Relaxed structures from a DFT study of a free-standing (101) film of 6 cation layers cut from tetragonal (P42/nmc) HfO2; indexed on a 3.6 × 3.6 × 5.2 Å cell, 1×2 cell, bare, doped with 2 Y for Hf and 1 O vacancy per 89 Å² cell

They can include metastable forms, forms that only their symmetry keeps from distorting, and reference structures, such as a clean host or a free molecule. Many lattices were held, and may come from another functional. Learned potentials proposed many of the starting structures, and made any amorphous part.

A film (46 Hf, 95 O and 2 Y atoms), relaxed in r2SCAN+rVV10:
143
Lattice="7.1306 0 0 7.1306 12.539 0 0 0 31.1" pbc="T T F"
O 0.36 0.19 7.005
O 10.187 6.186 7.057
O 7.113 6.648 7.255
O 3.593 0.432 7.355
O 12.718 10.034 7.408
O 9.075 10.295 7.356
O 8.643 3.599 7.472
O 5.227 3.606 7.613
Hf 1.623 1.374 7.948
Hf 10.898 10.88 7.989
Hf 3.317 4.572 8.133
Hf 6.967 4.76 8.097
Hf 9.043 7.541 8.091
Hf 7.35 11.019 8.109
Hf 5.619 7.929 8.173
O 10.803 8.554 8.173
Hf 5.047 1.583 8.382
O 7.402 8.747 8.725
O 5.246 5.988 8.89
O 12.604 12.164 8.892
O 7.076 1.951 9.004
O 3.268 2.426 8.976
O 8.76 5.725 9.054
O 8.884 12.278 9.182
O 10.886 10.621 9.991
O 6.817 4.303 10.06
O 3.564 4.609 10.224
O 5.415 8.254 10.226
O 7.136 10.797 10.242
O 9.179 7.993 10.277
O 5.093 1.61 10.525
Hf 7.323 8.83 10.941
Hf 12.42 11.891 10.922
O 1.722 1.605 11.015
Hf 5.418 5.645 10.996
Hf 6.999 2.516 11.057
Hf 3.403 2.747 11.129
Hf 9.049 5.837 11.116
O 7.182 6.675 11.149
Hf 10.835 8.904 11.133
Hf 8.764 12.071 11.202
O 10.837 6.7 11.656
O 8.99 10.056 11.849
O 6.894 0.276 11.883
O 5.262 3.768 11.934
O 8.819 3.955 11.867
O 10.717 12.429 11.938
O 12.498 10.128 12.04
O 7.251 8.585 13.033
O 10.736 8.715 13.149
O 3.369 2.331 13.158
O 7.14 2.529 13.182
O 5.561 6.069 13.174
O 8.857 6.132 13.242
O 8.789 12.103 13.564
Hf 10.808 6.763 13.91
Hf 8.882 9.863 13.902
Hf 5.373 3.673 14.015
Hf 8.901 3.684 14.023
O 12.466 12.003 13.965
Hf 3.527 0.489 14.066
Hf 7.057 0.653 14.078
O 3.604 4.673 14.107
Hf 12.444 9.926 14.083
Hf 7.18 6.862 14.166
O 5.29 1.782 14.739
O 7.075 4.678 14.651
O 5.374 7.932 14.858
O 9.018 7.998 14.9
O 7.194 10.42 14.886
O 10.57 10.516 14.882
O 1.653 1.856 14.97
O 7.124 0.272 16.124
O 3.403 0.37 16.142
O 9.013 4.374 16.061
O 10.788 6.574 16.074
O 5.212 3.938 16.209
O 7.188 6.818 16.339
O 12.599 9.737 16.68
Hf 7.101 4.627 16.924
Hf 5.271 7.696 16.929
Hf 9.08 7.668 16.899
Hf 1.71 1.378 17.014
Y 5.263 1.593 17.011
O 8.538 9.577 17.069
Y 10.592 10.847 17.144
Hf 7.038 10.97 17.076
Hf 3.548 4.685 17.217
O 7.271 2.664 17.266
O 3.257 2.638 17.625
O 5.35 5.789 17.831
O 10.73 8.432 17.855
O 8.759 12.081 17.928
O 12.462 12.068 17.944
O 9.141 5.965 18.057
O 7.238 4.602 19.075
O 7 10.546 19.148
O 5.362 2.264 19.228
O 5.741 7.918 19.153
O 1.555 1.69 19.321
O 3.703 4.583 19.325
O 10.524 10.598 19.44
O 8.971 7.959 19.749
Hf 3.404 2.517 19.888
Hf 5.555 5.713 19.869
O 3.601 0.437 19.975
Hf 10.934 8.673 19.95
Hf 12.376 11.719 19.967
Hf 8.868 12.033 20.046
Hf 7.097 2.734 20.122
Hf 9.105 5.754 20.127
Hf 7.228 8.853 20.356
O 6.883 0.327 20.545
O 8.933 3.808 20.838
O 3.956 6.703 20.777
O 7.197 6.521 20.9
O 12.492 9.833 20.941
O 5.673 4.117 21.134
O 8.482 10.311 21.177
O 3.606 2.332 21.903
O 10.472 8.872 22.03
O 1.793 0.145 22.055
O 7.255 2.406 22.147
O 12.18 12.099 22.111
O 9.238 5.881 22.289
O 7.028 8.613 22.415
Hf 6.855 0.443 22.657
Hf 2.056 3.551 22.962
Hf 7.456 6.623 22.987
Hf 10.847 7.078 23.028
Hf 12.246 10.041 23.018
Hf 3.456 0.681 23.148
Hf 5.588 3.718 23.083
O 5.497 6.08 23.064
Hf 8.789 9.825 23.1
O 7.02 11.02 23.541
O 5.407 1.597 23.704
O 3.754 4.304 23.707
O 7.439 4.542 23.668
O 10.431 11.021 23.681
O 8.948 7.879 23.909
O 2.184 1.871 24.075
O 11.881 8.463 24.095
